Relaxed point defects in YMnBi2 (P63/mmc)

Each is one defect in a periodic cell, named by the atoms that it adds and removes. Nearby atoms may have rearranged, and its site needn't be the most stable one. Unless it was free, the lattice is the bulk crystal's, which may come from another functional.

One Mn vacancy (Bi32Mn15Y16, net moment 57.8 μB), relaxed in r2SCAN:
63
Lattice="-8.8594 0 0 4.4297 -7.6725 0 0 0 26.2061" pbc="T T T"
Bi 0 0 0.044
Bi 0 -7.667 0.056
Bi -2.21 -3.839 0.056
Bi 2.21 -3.839 0.056
Y -4.43 -5.126 1.907
Y -6.654 -1.273 1.907
Y -2.206 -1.273 1.907
Y 0 -5.115 1.966
Bi -4.43 -2.557 3.743
Bi -2.27 -6.425 3.79
Bi 2.27 -6.425 3.79
Bi 0 -2.494 3.79
Mn 0 -7.652 5.003
Mn -2.197 -3.846 5.003
Mn 2.197 -3.846 5.003
Bi -4.43 -5.156 6.515
Bi 0 -5.115 6.526
Bi -6.68 -1.258 6.515
Bi -2.18 -1.258 6.515
Mn 0 0 8.023
Mn -6.611 -3.817 8.053
Mn -2.248 -3.817 8.053
Mn -4.43 -0.039 8.053
Bi -2.207 -6.389 9.363
Bi 2.207 -6.389 9.363
Bi -4.43 -2.557 9.393
Bi 0 -2.567 9.363
Y -4.43 -5.125 11.232
Y -6.653 -1.274 11.232
Y -2.206 -1.274 11.232
Y 0 -5.115 11.251
Bi -6.642 -3.835 13.084
Bi -2.218 -3.835 13.084
Bi -4.43 -0.003 13.084
Bi 0 0 13.091
Y -2.213 -6.392 14.92
Y 2.213 -6.392 14.92
Y -4.43 -2.557 14.919
Y 0 -2.56 14.92
Bi -4.43 -5.115 16.804
Bi 0 -5.115 16.808
Bi -6.645 -1.279 16.804
Bi -2.215 -1.279 16.804
Mn -2.215 -3.836 18.125
Mn 2.215 -3.836 18.125
Mn -4.43 -0.001 18.125
Mn 0 0 18.124
Bi -2.216 -6.395 19.675
Bi 2.216 -6.395 19.675
Bi -4.43 -2.557 19.677
Bi 0 -2.556 19.675
Mn -6.644 -3.836 21.22
Mn -2.216 -3.836 21.22
Mn -4.43 -0.001 21.22
Mn 0 0 21.222
Bi -4.43 -5.114 22.537
Bi 0 -5.115 22.533
Bi -6.644 -1.279 22.537
Bi -2.215 -1.279 22.537
Y -2.209 -6.391 24.433
Y 2.209 -6.391 24.433
Y -4.43 -2.557 24.44
Y 0 -2.564 24.433
